Relaxed structures from a DFT study of the reaction Si-O + NH3 → Si-NH2 + H-O of one molecule with one Si-O bond in organosilicate glass (SiCOH) with CH2 as a quarter of its bridges (modelled as Si32C16O48H32)

They can include metastable forms, forms that only their symmetry keeps from distorting, and reference structures, such as a clean host or a free molecule. Many lattices were held, and may come from another functional. Learned potentials proposed many of the starting structures, and made any amorphous part.

A cell of the film after the reaction (16 C, 35 H, 1 N, 48 O and 32 Si atoms), relaxed in r2SCAN+rVV10:
132
Lattice="11.7516 0.0653 0.281 0.067 12.158 -0.0849 0.2799 -0.0834 11.991" pbc="T T T"
H 4.715 7.954 0.184
C 4.5 11.793 0.232
O 7.083 5.884 0.254
H 5.014 0.561 0.44
Si 2.657 6.619 0.444
O 1.842 0.62 0.602
C 4.438 7.033 0.714
Si 8.013 7.103 0.813
C 4.958 4.006 0.882
O 7.254 10.341 0.896
Si 1.487 2.124 1.077
O 1.615 7.686 1.127
O 2.419 5.203 1.243
O 0.156 10.792 1.198
H 5.786 3.563 1.443
O 9.291 6.537 1.635
Si 10.293 11.001 1.593
H 9.286 1.122 1.785
O 0.072 2.132 1.821
H 4.582 7.229 1.782
Si 3.424 4.113 1.919
O 7.053 7.911 1.87
Si 4.245 11.088 1.939
O 2.634 2.699 2.072
Si 6.681 9.466 2.139
O 2.702 10.657 2.139
O 5.096 9.706 2.193
C 9.718 0.427 2.518
O 9.761 9.721 2.481
Si 1.132 10.712 2.521
Si 1.099 7.736 2.676
H 5.823 5.572 2.953
Si 9.946 6.474 3.134
O 11.527 6.868 3.083
O 4.794 12.126 3.051
H 8.923 0.196 3.239
O 0.767 9.246 3.156
Si 11.16 1.311 3.329
O 3.758 4.607 3.462
H 7.269 4.855 3.456
O 7.394 9.859 3.546
N 6.267 4.928 3.589
O 2.349 7.238 3.6
C 0.648 -0.02 3.698
O 9.698 4.934 3.656
Si 8.944 9.397 3.85
H 1.574 0.503 3.982
O 4.859 2.341 4.107
H 3.028 4.658 4.109
C 9.051 7.61 4.29
H 8.03 7.217 4.399
Si 4.92 0.772 4.531
Si 5.502 3.768 4.586
H 0.306 11.765 4.563
C 10.854 2.449 4.779
H 5.227 6.982 4.761
Si 10.207 4.172 5.019
H 7.343 0.735 5.063
O 9.487 10.338 5.059
H 11.878 2.511 5.19
Si 2.782 7.104 5.164
O 6.908 3.25 5.283
H 9.547 7.495 5.264
O 3.645 0.307 5.464
C 6.431 0.372 5.549
H 10.327 1.84 5.528
O 11.34 5.229 5.545
H 6.572 11.432 5.497
O 2.124 5.667 5.621
C 4.567 7.101 5.631
O 4.633 4.321 5.876
O 2.067 8.288 6.021
H 4.794 8.075 6.082
O 9.127 4.121 6.236
Si 0.727 5.331 6.39
O 11.27 8.98 6.481
Si 10.147 10.146 6.525
Si 7.564 3.843 6.646
H 7.389 6.273 6.62
Si 5.008 5.656 6.751
O 10.909 11.544 6.869
Si 3.353 0.556 7.04
Si 0.804 8.364 7.032
O 2.181 1.665 7.102
O 0.877 3.907 7.108
C 6.826 5.497 7.157
Si 6.353 0.951 7.343
H 8.014 9.271 7.396
C 0.396 6.666 7.626
O 4.745 1.065 7.709
O 2.857 11.382 7.702
Si 0.961 2.469 7.771
C 8.891 9.77 7.83
O 11.283 1.776 7.898
C 7.282 2.49 7.896
O 4.12 5.705 8.141
H 6.996 5.664 8.229
O 1.201 9.372 8.243
O 7.033 11.902 8.208
Si 10.942 0.255 8.323
H 8.238 2.152 8.32
H 11.11 6.673 8.262
H 1.043 6.438 8.483
H 9.355 9.041 8.511
H 6.713 2.889 8.751
Si 1.769 10.807 8.78
Si 8.335 11.213 8.858
O 0.476 11.805 8.874
O 9.511 0.128 9.069
O 1.219 2.629 9.342
Si 3.956 5.328 9.713
O 3.548 3.759 9.85
H 2.611 7.357 10.164
Si 2.488 2.646 10.321
O 3.259 1.216 10.377
H 1.673 5.887 10.435
H 3.305 9.875 10.393
O 7.968 10.701 10.354
O 5.409 5.486 10.455
H 8.213 7.857 10.536
C 2.497 10.619 10.463
C 2.659 6.346 10.596
H 1.729 10.181 11.12
H 9.857 7.951 11.163
Si 3.128 -0.052 11.431
C 8.806 8.149 11.414
H 5.41 11.045 11.621
Si 8.585 9.984 11.67
O 1.815 2.981 11.752
H 5.001 3.227 12.052
Si 5.753 5.541 12.07
O 9.981 10.717 12.077

A cell of the film with the gas or its products, at a minimum along the reaction's path (16 C, 35 H, 1 N, 48 O and 32 Si atoms), relaxed in r2SCAN+rVV10:
132
Lattice="11.8382 0.1619 0.2626 0.1612 11.999 0.07 0.2624 0.0721 12.0268" pbc="T T T"
H 0.109 0.23 0.026
C 9.409 9.151 0.288
O 8.098 4.084 0.479
O 4.787 1.422 0.841
H 9.8 10.065 0.759
H 1.462 0.971 0.894
O 8.358 6.62 0.958
O 2.379 9.847 1.016
H 7.417 11.519 1.059
H 4.089 3.846 1.387
Si 8.523 8.119 1.59
Si 5.884 9.688 1.559
H 7.265 2.485 1.72
Si 8.049 5.188 1.667
C 6.683 11.331 1.852
O 7.025 8.615 1.983
H 1.082 4.847 2.149
Si 5.604 0.888 2.157
O 6.589 5.128 2.362
C 4.062 4.057 2.463
H 10.286 4.809 2.492
H 2.439 7.374 2.5
O 4.579 9.498 2.502
Si 2.964 9.674 2.513
C 6.684 2.291 2.628
H 3.893 5.145 2.556
H 0.236 3.442 2.817
H 7.276 11.141 2.764
O 2.322 1.697 2.925
C 1.012 4.187 3.024
C 9.319 4.962 2.993
H 10.537 8.317 2.971
Si 5.806 3.87 3.122
H 1.071 8.316 3.079
C 9.494 8.045 3.187
C 2.157 8.184 3.189
Si 2.615 3.28 3.295
O 2.567 11.033 3.303
O 4.601 0.549 3.417
H 7.396 2.009 3.409
H 9.131 4.056 3.585
Si 3.007 0.446 3.739
H 9.111 8.831 3.853
Si 9.613 6.429 4.12
Si 0.59 5.157 4.53
O 11.165 6.32 4.626
O 2.99 3.309 4.892
O 1.868 6.061 4.941
Si 2.433 7.574 4.889
C 6.007 4.121 4.97
H 6.974 4.646 5.039
H 6.85 0.788 5.089
H 5.253 4.852 5.306
O 4.011 7.505 5.278
C 2.636 0.605 5.523
O 8.661 6.39 5.458
H 1.556 0.44 5.636
H 8.213 1.799 5.593
O 0.278 4.12 5.751
C 7.251 1.378 5.924
H 9.017 10.732 5.871
O 1.677 8.529 5.955
Si 3.099 2.266 6.14
O 6.468 7.614 6.148
H 3.295 11.803 6.142
Si 6.112 2.803 6.287
Si 4.934 7.924 6.526
O 4.619 2.267 6.692
Si 7.868 7.032 6.716
O 4.711 9.487 6.857
C 9.139 11.022 6.927
H 10.022 11.683 6.937
Si 0.927 3.979 7.222
Si 7.555 0.162 7.29
O 2.079 2.845 7.272
Si 0.906 8.921 7.309
O 11.159 9.056 7.284
O 8.691 8.245 7.381
O 6.743 3.475 7.633
O 6.316 11.365 7.562
O 1.574 5.393 7.684
O 1.319 10.446 7.712
O 4.508 7.108 7.85
Si 9.669 9.467 7.787
O 7.567 5.947 7.878
Si 5.072 10.507 8.066
O 3.754 11.392 8.35
O 11.577 3.768 8.525
O 1.286 7.866 8.49
O 7.913 0.908 8.688
Si 6.879 4.696 8.654
Si 2.225 11.159 8.873
Si 1.542 6.337 9.005
O 1.534 0.652 9.188
H 10.696 1.277 9.195
O 5.399 5.081 9.217
Si 4.539 6.444 9.32
O 9.772 9.612 9.415
O 5.432 9.736 9.426
H 3.911 2.318 9.465
O 2.993 6.215 9.752
H 11.027 11.747 9.791
N 10.404 0.632 9.931
O 7.788 4.273 9.911
Si 11.62 4.077 10.132
H 11.125 6.443 10.197
H 2.756 9.186 10.237
Si 7.682 0.698 10.27
C 2.123 10.075 10.345
C 12.045 5.872 10.397
O 5.251 7.376 10.435
O 7.591 8.663 10.444
O 6.07 0.746 10.5
Si 1.83 1.606 10.513
C 3.594 2.183 10.508
O 0.886 2.933 10.519
H 1.09 9.718 10.451
Si 5.987 8.803 10.611
Si 8.817 9.701 10.737
H 10.828 0.989 10.785
O 10.196 3.677 10.751
O 8.255 11.22 10.892
H 3.65 3.17 10.983
O 8.244 1.947 11.15
Si 8.627 3.516 11.058
H 0.469 5.889 11.185
Si 4.724 0.997 11.347
O 4.142 11.559 11.584
Si 2.631 10.999 11.836
C 1.443 0.529 11.991
H 10.555 8.617 12.059
O 5.689 9.406 12.066

A cell of the film with the gas or its products, at a minimum along the reaction's path (16 C, 35 H, 1 N, 48 O and 32 Si atoms), relaxed in r2SCAN+rVV10:
132
Lattice="11.8382 0.1619 0.2626 0.1612 11.999 0.07 0.2624 0.0721 12.0268" pbc="T T T"
O 8.157 4.261 0.334
H 9.699 10.101 0.488
O 4.87 1.487 0.832
H 1.391 0.934 0.887
O 8.346 6.694 0.931
H 7.458 11.525 1.01
O 2.299 9.828 1.074
H 4.22 3.877 1.411
Si 8.58 8.18 1.549
Si 5.943 9.668 1.523
Si 8.123 5.25 1.617
H 7.435 2.471 1.737
C 6.717 11.324 1.792
Si 5.692 0.894 2.133
H 1.253 4.841 2.106
O 7.118 8.673 2.06
H 10.423 4.879 2.265
O 6.71 5.1 2.378
O 4.606 9.451 2.413
C 4.192 4.042 2.495
H 2.406 7.376 2.465
Si 2.998 9.651 2.522
C 6.814 2.268 2.62
H 4.022 5.125 2.633
H 10.754 8.214 2.632
H 0.372 3.421 2.7
H 7.314 11.131 2.7
C 9.484 4.997 2.825
O 2.423 1.673 2.953
C 1.132 4.165 2.962
C 9.732 8.069 3.012
Si 5.939 3.843 3.149
H 1.092 8.348 3.112
C 2.174 8.169 3.191
Si 2.73 3.259 3.3
O 2.692 11.014 3.347
O 4.716 0.564 3.412
H 7.498 1.949 3.413
H 9.352 4.086 3.424
H 9.545 8.896 3.711
Si 3.131 0.433 3.766
Si 9.749 6.46 3.952
Si 0.66 5.1 4.473
O 11.23 6.27 4.615
O 3.109 3.308 4.896
O 1.94 5.996 4.899
Si 2.483 7.517 4.861
C 6.17 4.1 4.993
H 7.154 4.597 5.029
O 8.617 6.481 5.132
H 6.934 0.783 5.178
O 4.064 7.5 5.218
H 5.447 4.868 5.315
C 2.827 0.602 5.563
O 0.34 4.004 5.643
H 1.762 0.392 5.733
H 8.321 1.766 5.677
O 6.491 7.857 5.94
H 9.178 10.837 5.904
C 7.351 1.367 6.011
O 1.771 8.445 5.968
Si 3.235 2.288 6.162
H 3.542 11.822 6.16
Si 6.257 2.825 6.359
Si 7.868 7.152 6.397
Si 4.968 8.008 6.447
O 4.737 2.361 6.768
O 4.687 9.551 6.839
C 9.241 11.035 6.987
Si 0.942 3.905 7.137
O 8.806 8.253 7.073
H 10.109 11.706 7.101
O 11.26 9.074 7.168
O 2.158 2.843 7.257
Si 0.98 8.874 7.29
Si 7.803 12.137 7.444
O 7.458 6.048 7.479
O 1.474 5.376 7.561
O 6.38 11.36 7.617
O 6.945 3.51 7.685
Si 9.759 9.4 7.679
O 1.452 10.374 7.7
O 4.617 7.15 7.775
Si 5.127 10.495 8.092
O 11.595 3.652 8.425
Si 6.993 4.896 8.492
O 1.267 7.811 8.494
O 3.831 11.396 8.456
O 8.028 0.847 8.787
Si 1.508 6.255 8.921
Si 2.28 11.105 8.895
O 5.509 5.134 9.12
O 1.497 0.57 9.185
Si 4.54 6.428 9.22
O 9.817 9.24 9.303
H 3.952 2.139 9.436
O 5.502 9.629 9.389
O 2.997 6.073 9.568
O 8.102 4.954 9.683
Si 11.594 3.956 10.026
H 11.108 6.35 10.111
Si 7.745 0.401 10.325
C 12.014 5.757 10.315
O 7.571 8.242 10.336
H 2.835 9.148 10.28
O 5.079 7.34 10.441
C 2.187 10.028 10.371
O 7.996 10.758 10.41
Si 1.823 1.535 10.491
C 3.624 2.048 10.481
O 0.868 2.858 10.469
Si 8.759 9.353 10.534
H 1.156 9.658 10.461
O 10.123 3.526 10.585
Si 6.011 8.657 10.567
O 6.157 0.576 10.673
O 7.543 2.657 10.688
Si 8.579 3.928 10.822
H 3.707 3.055 10.916
H 0.433 5.759 11.107
Si 4.756 0.904 11.401
H 6.923 2.615 11.431
N 8.991 0.703 11.47
H 9.509 1.571 11.492
H 9.795 11.928 11.661
O 4.164 11.496 11.773
Si 2.621 10.959 11.881
H 0.345 0.254 11.971
C 1.418 0.485 11.976
H 10.56 8.617 11.986
O 5.848 9.308 12.024
C 9.633 9.186 12.164

A cell of the film after the reaction (16 C, 35 H, 1 N, 48 O and 32 Si atoms), relaxed in r2SCAN+rVV10:
132
Lattice="11.8382 0.1619 0.2626 0.1612 11.999 0.07 0.2624 0.0721 12.0268" pbc="T T T"
H 0.157 0.252 0.052
O 7.893 4.116 0.268
H 9.864 9.904 0.428
O 8.274 6.575 0.837
H 1.508 0.985 0.948
O 4.75 1.387 0.945
O 2.421 9.9 1.094
H 7.45 11.532 1.061
Si 8.59 8.058 1.444
H 4.184 3.827 1.472
Si 8.018 5.138 1.542
Si 5.974 9.645 1.545
H 7.342 2.439 1.731
C 6.723 11.305 1.848
O 7.171 8.632 1.99
Si 5.658 0.853 2.202
H 1.212 4.788 2.166
H 10.355 4.778 2.177
O 6.655 5.069 2.402
H 2.46 7.361 2.471
H 10.783 7.942 2.466
O 4.665 9.419 2.48
C 4.154 4.008 2.554
Si 3.057 9.652 2.557
C 6.775 2.243 2.65
C 9.41 4.878 2.73
H 3.99 5.094 2.676
H 7.33 11.108 2.749
H 0.341 3.371 2.778
C 9.763 7.91 2.879
O 2.419 1.639 3.044
C 1.099 4.122 3.031
H 1.118 8.348 3.043
Si 5.904 3.81 3.192
C 2.194 8.166 3.172
H 9.286 3.957 3.315
H 7.496 1.931 3.413
Si 2.702 3.232 3.371
O 2.731 10.974 3.442
O 4.728 0.531 3.521
H 9.673 8.779 3.545
Si 3.138 0.407 3.859
Si 9.666 6.346 3.87
Si 0.593 5.072 4.521
O 11.095 6.137 4.627
O 1.812 6.057 4.931
Si 2.433 7.547 4.869
O 3.082 3.319 4.968
C 6.159 4.085 5.041
O 8.489 6.469 5.004
H 7.152 4.565 5.052
H 6.912 0.826 5.199
O 4.011 7.475 5.258
H 5.454 4.874 5.352
C 2.801 0.615 5.645
H 8.301 1.774 5.748
O 0.321 3.997 5.723
H 1.729 0.422 5.791
H 8.916 10.69 5.764
O 6.463 7.921 5.948
O 1.752 8.548 5.938
C 7.326 1.371 6.061
Si 3.209 2.303 6.237
Si 7.827 7.138 6.317
H 3.487 11.838 6.271
Si 6.235 2.82 6.414
Si 4.932 8.027 6.456
O 4.716 2.379 6.841
C 9.118 10.942 6.816
H 9.991 11.616 6.792
O 4.604 9.558 6.859
O 8.855 8.139 7.019
Si 0.934 3.938 7.213
O 11.246 9.103 7.17
O 2.146 2.871 7.34
Si 0.969 8.948 7.279
O 7.404 6.006 7.375
Si 7.758 12.061 7.421
O 1.476 5.418 7.588
Si 9.711 9.379 7.597
O 6.307 11.353 7.601
O 1.393 10.452 7.727
O 6.943 3.482 7.779
O 4.636 7.173 7.796
Si 5.055 10.503 8.108
O 11.599 3.728 8.534
Si 6.976 4.948 8.486
O 1.305 7.878 8.464
O 3.777 11.417 8.479
O 8.067 0.656 8.786
Si 1.525 6.331 8.925
Si 2.225 11.164 8.938
O 5.5 5.163 9.122
Si 4.541 6.463 9.24
O 9.702 9.353 9.223
O 1.496 0.646 9.251
H 7.56 2.625 9.305
O 5.453 9.66 9.411
H 3.98 2.218 9.481
O 3.001 6.123 9.582
O 8.091 5.031 9.67
Si 11.649 4.071 10.13
H 11.141 6.431 10.169
O 7.822 2.591 10.251
O 7.533 8.298 10.313
H 2.735 9.18 10.292
Si 7.802 0.457 10.4
C 12.07 5.873 10.363
C 2.117 10.078 10.409
C 3.66 2.131 10.529
O 5.076 7.361 10.469
Si 8.735 9.391 10.526
H 1.078 9.745 10.531
Si 1.86 1.609 10.555
O 0.898 2.935 10.559
Si 5.98 8.696 10.588
O 7.986 10.804 10.637
O 6.222 0.718 10.735
O 10.184 3.759 10.758
Si 8.582 3.948 10.769
H 3.747 3.139 10.958
H 0.516 5.91 11.141
Si 4.79 0.961 11.428
N 9.063 0.789 11.51
H 9.633 1.623 11.495
O 4.2 11.517 11.608
H 10.539 8.397 11.825
Si 2.672 11.011 11.883
H 9.754 11.999 11.926
C 1.494 0.549 12.041
C 9.684 9.045 12.074
O 5.812 9.323 12.053

A cell of the film after the gas was taken out (16 C, 32 H, 48 O and 32 Si atoms), relaxed in r2SCAN+rVV10:
128
Lattice="11.8382 0.1619 0.2626 0.1612 11.999 0.07 0.2624 0.0721 12.0268" pbc="T T T"
C 9.421 9.131 0.281
O 8.09 4.062 0.493
O 4.79 1.428 0.832
H 9.843 10.024 0.762
H 1.375 0.941 0.894
O 8.35 6.607 0.958
O 2.376 9.822 0.994
H 7.431 11.523 1.072
H 4.113 3.861 1.399
Si 8.524 8.109 1.585
Si 5.889 9.692 1.563
H 7.279 2.479 1.75
Si 8.058 5.176 1.677
C 6.686 11.335 1.855
O 7.028 8.614 1.978
Si 5.598 0.889 2.155
H 1.098 4.866 2.153
O 6.607 5.118 2.392
C 4.076 4.064 2.477
H 10.306 4.816 2.486
H 2.474 7.367 2.496
O 4.579 9.506 2.498
Si 2.962 9.671 2.492
C 6.682 2.282 2.647
H 3.91 5.151 2.576
H 0.244 3.467 2.822
H 7.27 11.15 2.773
O 2.322 1.707 2.905
C 1.027 4.206 3.027
C 9.341 4.961 2.993
H 10.533 8.333 2.973
Si 5.814 3.864 3.147
H 1.088 8.289 3.064
C 9.494 8.044 3.183
C 2.176 8.178 3.178
Si 2.62 3.285 3.292
O 2.552 11.039 3.262
O 4.588 0.543 3.406
H 7.379 1.982 3.434
H 9.165 4.053 3.585
Si 2.991 0.445 3.716
H 9.093 8.822 3.847
Si 9.628 6.431 4.121
Si 0.612 5.176 4.536
O 11.182 6.334 4.627
O 2.993 3.298 4.89
O 1.894 6.075 4.949
Si 2.453 7.59 4.885
C 6.014 4.104 4.998
H 6.888 0.767 5.122
H 6.986 4.622 5.071
H 5.266 4.838 5.337
O 4.028 7.545 5.288
C 2.608 0.593 5.498
O 8.672 6.394 5.455
H 1.524 0.443 5.602
H 8.23 1.796 5.642
O 0.304 4.144 5.759
O 1.679 8.551 5.931
H 8.888 10.642 5.87
C 7.269 1.367 5.96
Si 3.089 2.243 6.13
H 3.25 11.779 6.114
O 6.489 7.633 6.158
Si 6.104 2.774 6.306
Si 4.958 7.969 6.531
O 4.612 2.218 6.675
Si 7.876 7.014 6.724
O 4.758 9.541 6.846
H 9.977 11.616 6.831
C 9.089 10.965 6.903
Si 0.954 3.987 7.229
Si 7.57 0.15 7.326
O 2.082 2.828 7.269
Si 0.895 8.923 7.283
O 11.15 9.04 7.253
O 8.705 8.192 7.44
O 6.705 3.424 7.679
O 1.639 5.381 7.701
O 1.294 10.448 7.688
O 6.299 11.436 7.677
Si 9.671 9.443 7.79
O 7.553 5.898 7.85
O 4.525 7.172 7.864
Si 5.04 10.548 8.089
O 3.703 11.415 8.345
O 11.594 3.806 8.525
O 1.283 7.865 8.458
O 8.03 0.861 8.726
Si 6.851 4.677 8.66
Si 2.168 11.165 8.864
Si 1.564 6.353 9.002
O 1.439 0.642 9.194
O 5.371 5.094 9.194
Si 4.554 6.481 9.321
H 3.873 2.258 9.437
O 9.804 9.637 9.409
O 5.354 9.749 9.447
O 3.009 6.281 9.767
O 7.739 4.269 9.938
Si 11.629 4.1 10.13
H 11.156 6.466 10.215
H 2.735 9.187 10.205
Si 7.659 0.712 10.29
C 2.1 10.071 10.328
C 12.076 5.89 10.401
O 5.313 7.376 10.436
O 7.588 8.771 10.408
H 1.068 9.713 10.444
O 6.064 0.737 10.512
Si 1.78 1.591 10.512
C 3.561 2.153 10.486
O 0.869 2.939 10.535
Si 5.985 8.836 10.607
O 10.186 3.762 10.736
Si 8.858 9.738 10.734
H 3.618 3.156 10.927
O 8.392 11.294 10.918
O 8.325 1.94 11.11
Si 8.636 3.534 11.056
H 0.514 5.902 11.186
Si 4.694 0.993 11.351
O 4.121 11.556 11.594
Si 2.605 10.987 11.823
H 0.323 0.271 11.978
C 1.397 0.503 11.979
H 10.549 8.575 12.041
O 5.695 9.423 12.069

A cell of the film with the gas or its products, at a minimum along the reaction's path (16 C, 35 H, 1 N, 48 O and 32 Si atoms), relaxed in r2SCAN+rVV10:
132
Lattice="11.8382 0.1619 0.2626 0.1612 11.999 0.07 0.2624 0.0721 12.0268" pbc="T T T"
C 9.307 9.264 0.291
O 8.155 4.097 0.433
H 0.791 7.304 0.558
O 4.741 1.448 0.746
H 1.252 0.895 0.8
H 11.299 6.489 0.816
H 9.572 10.209 0.789
O 8.38 6.647 0.916
O 2.318 9.799 0.907
H 7.374 11.518 0.973
H 4.085 3.896 1.286
N 11.723 7.301 1.257
Si 5.812 9.699 1.467
H 7.247 2.489 1.645
Si 8.056 5.212 1.614
Si 8.46 8.159 1.552
C 6.631 11.336 1.758
O 6.914 8.584 1.865
H 1.065 4.861 2.016
Si 5.559 0.901 2.06
H 11.889 7.067 2.231
O 6.579 5.137 2.269
C 4.048 4.096 2.364
H 2.325 7.43 2.448
O 4.511 9.536 2.42
Si 2.898 9.704 2.414
C 6.646 2.297 2.542
H 10.261 4.806 2.518
H 3.886 5.184 2.466
H 0.219 3.472 2.716
H 7.216 11.147 2.675
O 2.293 1.74 2.793
C 0.994 4.223 2.906
Si 5.786 3.888 3.033
C 9.283 4.995 2.983
C 2.092 8.249 3.144
H 1.01 8.425 3.075
O 2.488 11.092 3.142
Si 2.594 3.316 3.18
C 9.283 8.122 3.243
H 10.256 8.624 3.187
O 4.552 0.563 3.315
H 7.344 2.003 3.332
Si 2.952 0.481 3.611
H 9.06 4.105 3.587
H 8.647 8.735 3.897
Si 9.575 6.48 4.096
Si 0.58 5.208 4.404
O 11.176 6.408 4.475
O 2.969 3.328 4.776
O 1.88 6.078 4.822
Si 2.404 7.608 4.821
C 5.984 4.143 4.885
H 6.877 0.811 5.046
H 6.951 4.669 4.959
H 5.229 4.875 5.214
O 3.983 7.582 5.2
C 2.584 0.623 5.397
H 1.505 0.467 5.523
O 8.713 6.383 5.496
H 8.212 1.85 5.566
O 0.25 4.177 5.621
H 8.933 10.743 5.842
C 7.249 1.421 5.881
O 1.605 8.498 5.905
Si 3.065 2.277 6.019
H 3.244 11.815 6.007
O 6.436 7.53 6.084
Si 6.077 2.827 6.208
Si 4.928 7.977 6.44
O 4.584 2.268 6.575
Si 7.843 7.02 6.709
O 4.826 9.564 6.722
C 9.073 11.04 6.894
H 9.969 11.685 6.89
O 2.042 2.86 7.143
Si 0.9 4.003 7.089
Si 0.799 8.903 7.233
O 11.055 9.044 7.194
Si 7.535 0.223 7.266
O 8.58 8.281 7.385
O 6.674 3.492 7.575
O 1.564 5.403 7.58
O 1.229 10.423 7.613
O 6.26 11.51 7.6
O 4.418 7.245 7.784
Si 9.595 9.487 7.76
O 7.547 5.942 7.88
Si 5.035 10.565 7.985
O 3.66 11.376 8.226
O 11.536 3.779 8.361
O 1.142 7.85 8.425
Si 6.775 4.709 8.606
O 7.96 0.955 8.668
Si 2.135 11.131 8.769
Si 1.476 6.331 8.91
O 1.404 0.606 9.092
O 5.271 5.131 9.059
Si 4.464 6.517 9.223
O 5.36 9.766 9.34
H 3.754 2.346 9.407
O 9.738 9.646 9.383
O 2.925 6.29 9.671
O 7.553 4.262 9.942
Si 11.524 4.043 9.968
H 2.74 9.169 10.12
Si 7.551 0.75 10.216
C 2.081 10.037 10.236
C 12.044 5.792 10.324
H 11.152 6.435 10.34
O 5.226 7.399 10.345
H 1.058 9.654 10.343
O 5.95 0.787 10.396
Si 1.677 1.552 10.424
C 3.436 2.179 10.445
O 0.706 2.853 10.413
O 7.535 8.75 10.388
O 10.049 3.736 10.499
Si 5.928 8.845 10.528
Si 8.777 9.764 10.7
O 8.254 11.311 10.804
H 3.451 3.161 10.936
Si 8.541 3.538 10.986
O 8.207 1.949 11.093
H 0.641 5.639 11.066
Si 4.602 1.022 11.274
O 4.042 11.58 11.528
Si 2.54 10.966 11.737
C 1.294 0.454 11.881
O 5.592 9.45 11.974
H 12.064 0.36 12.131
H 10.53 8.825 12.158

A cell of the film with the gas or its products, at a minimum along the reaction's path (16 C, 35 H, 1 N, 48 O and 32 Si atoms), relaxed in r2SCAN+rVV10:
132
Lattice="11.8382 0.1619 0.2626 0.1612 11.999 0.07 0.2624 0.0721 12.0268" pbc="T T T"
N 0.743 7.275 0.346
O 8.114 4.063 0.448
H 1.158 8.179 0.575
H 9.698 10.076 0.729
H 1.238 0.948 0.841
O 4.746 1.452 0.757
O 8.3 6.617 0.916
O 2.289 9.836 0.951
H 7.374 11.517 1.019
H 0.486 6.841 1.232
H 4.064 3.872 1.325
Si 8.443 8.119 1.547
Si 5.811 9.701 1.512
Si 8.018 5.181 1.625
H 7.24 2.481 1.698
C 6.621 11.339 1.796
O 6.932 8.606 1.922
Si 5.542 0.901 2.082
H 1.073 4.892 2.063
O 6.549 5.115 2.301
C 4.025 4.078 2.401
H 10.241 4.825 2.484
H 3.868 5.167 2.497
H 2.398 7.408 2.476
O 4.503 9.542 2.458
Si 2.89 9.705 2.453
C 6.629 2.286 2.586
H 0.198 3.501 2.719
H 7.195 11.157 2.722
O 2.254 1.737 2.831
C 0.977 4.24 2.94
C 9.267 4.972 2.973
H 1.019 8.337 3.05
H 10.417 8.387 2.985
Si 5.761 3.872 3.075
Si 2.566 3.311 3.219
C 9.383 8.061 3.169
C 2.107 8.222 3.155
O 2.465 11.082 3.188
O 4.52 0.563 3.324
H 7.314 1.983 3.382
Si 2.925 0.477 3.641
H 9.079 4.063 3.561
H 8.943 8.822 3.829
Si 9.542 6.444 4.099
Si 0.546 5.192 4.456
O 11.109 6.349 4.574
O 2.947 3.314 4.813
C 5.964 4.126 4.926
O 1.821 6.094 4.88
Si 2.371 7.614 4.85
H 6.934 4.647 4.995
H 6.864 0.805 5.076
H 5.214 4.862 5.26
O 3.942 7.568 5.257
C 2.562 0.607 5.425
O 8.601 6.395 5.449
H 1.482 0.451 5.546
H 8.2 1.829 5.623
O 0.254 4.12 5.647
H 8.851 10.69 5.837
C 7.231 1.404 5.923
O 1.571 8.563 5.883
H 3.22 11.794 6.029
Si 3.047 2.255 6.05
Si 6.055 2.807 6.247
O 6.381 7.577 6.159
Si 4.861 7.975 6.511
O 4.568 2.228 6.595
Si 7.792 7.01 6.715
O 4.713 9.558 6.801
H 9.919 11.643 6.843
C 9.025 10.997 6.88
Si 0.885 3.957 7.125
O 2.041 2.829 7.189
Si 0.8 8.928 7.244
O 11.052 9.048 7.229
Si 7.503 0.182 7.29
O 8.595 8.227 7.392
O 6.616 3.47 7.629
O 1.538 5.366 7.604
O 1.214 10.45 7.644
O 6.227 11.47 7.626
O 4.357 7.215 7.842
Si 9.574 9.462 7.76
O 7.499 5.916 7.874
Si 4.977 10.571 8.043
O 3.627 11.421 8.295
O 11.518 3.704 8.38
O 1.198 7.859 8.4
Si 6.736 4.701 8.641
O 7.95 0.889 8.697
Si 2.092 11.17 8.814
Si 1.412 6.325 8.914
O 1.355 0.645 9.139
O 5.244 5.131 9.13
Si 4.392 6.494 9.284
H 3.749 2.334 9.418
O 9.685 9.637 9.38
O 5.297 9.77 9.399
O 2.845 6.246 9.726
H 10.93 6.338 9.708
Si 11.48 4.042 9.976
O 7.55 4.255 9.956
Si 7.524 0.704 10.244
C 11.815 5.853 10.156
H 2.672 9.2 10.161
C 2.024 10.076 10.282
O 5.92 0.742 10.403
O 5.133 7.403 10.405
O 7.479 8.723 10.395
H 0.997 9.698 10.387
Si 1.661 1.604 10.457
C 3.435 2.184 10.461
O 0.733 2.941 10.454
O 10.032 3.642 10.531
Si 5.874 8.833 10.569
Si 8.737 9.722 10.704
H 3.473 3.171 10.94
O 8.226 11.27 10.859
Si 8.514 3.5 11.004
O 8.153 1.917 11.116
H 11.841 6.205 11.191
Si 4.589 1.018 11.292
O 4.016 11.585 11.571
Si 2.504 11.006 11.776
C 1.276 0.509 11.922
H 1.768 6.788 11.986
H 10.476 8.635 12.03
O 5.585 9.436 12.026
H 12.043 0.425 12.173
C 9.582 9.232 12.279
